Relaxed structures from a DFT study of atomic H adsorbed on Mo(111)

They can include metastable forms and reference structures, such as a clean host or a free molecule. Learned potentials proposed many of the starting structures, and made any amorphous part.

A slab (HMo84), relaxed in rev-vdW-DF2 with the first 42 atoms held:
85
Lattice="11.7814 0 0 -5.8907 10.203 0 0 0 25" pbc="T T F"
Mo 9.257 0.486 6
Mo 1.683 1.943 6
Mo 5.891 3.401 6
Mo -1.683 4.859 6
Mo 2.525 6.316 6
Mo 6.732 7.774 6
Mo -0.841 9.231 6
Mo 6.732 0.972 6.909
Mo -0.841 2.429 6.909
Mo 3.366 3.887 6.909
Mo 7.574 5.344 6.909
Mo 0 6.802 6.909
Mo 4.208 8.26 6.909
Mo -3.366 9.717 6.909
Mo 0 0 7.818
Mo 4.208 1.458 7.818
Mo 8.415 2.915 7.818
Mo 0.842 4.373 7.818
Mo 5.049 5.83 7.818
Mo -2.525 7.288 7.818
Mo 1.683 8.745 7.818
Mo 9.257 0.486 8.727
Mo 1.683 1.943 8.727
Mo 5.891 3.401 8.727
Mo -1.683 4.859 8.727
Mo 2.525 6.316 8.727
Mo 6.732 7.774 8.727
Mo -0.841 9.231 8.727
Mo 6.732 0.972 9.636
Mo -0.841 2.429 9.636
Mo 3.366 3.887 9.636
Mo 7.574 5.344 9.636
Mo 0 6.802 9.636
Mo 4.208 8.26 9.636
Mo -3.366 9.717 9.636
Mo 0 0 10.545
Mo 4.208 1.458 10.545
Mo 8.415 2.915 10.545
Mo 0.842 4.373 10.545
Mo 5.049 5.83 10.545
Mo -2.525 7.288 10.545
Mo 1.683 8.745 10.545
Mo 9.259 0.487 11.465
Mo 1.685 1.943 11.466
Mo 5.891 3.4 11.466
Mo -1.684 4.86 11.463
Mo 2.524 6.316 11.465
Mo 6.733 7.774 11.467
Mo -0.844 9.231 11.465
Mo 6.729 0.969 12.398
Mo -0.841 2.421 12.401
Mo 3.364 3.88 12.402
Mo 7.576 5.342 12.402
Mo -0.006 6.797 12.402
Mo 4.207 8.258 12.399
Mo -3.372 9.721 12.364
Mo 0.009 0.001 13.3
Mo 4.193 1.45 13.297
Mo 8.412 2.914 13.287
Mo 0.835 4.372 13.29
Mo 5.045 5.825 13.29
Mo -2.531 7.289 13.302
Mo 1.679 8.74 13.287
Mo 9.26 0.483 14.291
Mo 1.675 1.938 14.299
Mo 5.878 3.394 14.291
Mo -1.689 4.853 14.285
Mo 2.517 6.315 14.291
Mo 6.725 7.774 14.272
Mo -0.85 9.23 14.267
Mo 6.728 0.959 15.015
Mo -0.846 2.423 15.028
Mo 3.358 3.882 15.026
Mo 7.574 5.348 15.023
Mo -0.017 6.801 15.025
Mo 4.206 8.251 15.019
Mo -3.368 9.705 15.073
Mo 8.407 2.912 15.737
Mo 0.828 4.372 15.74
Mo 5.039 5.819 15.74
Mo 1.676 8.744 15.738
Mo 11.731 0 15.761
Mo 4.227 1.485 15.757
Mo -2.546 7.323 15.777
H -3.102 8.927 16.759
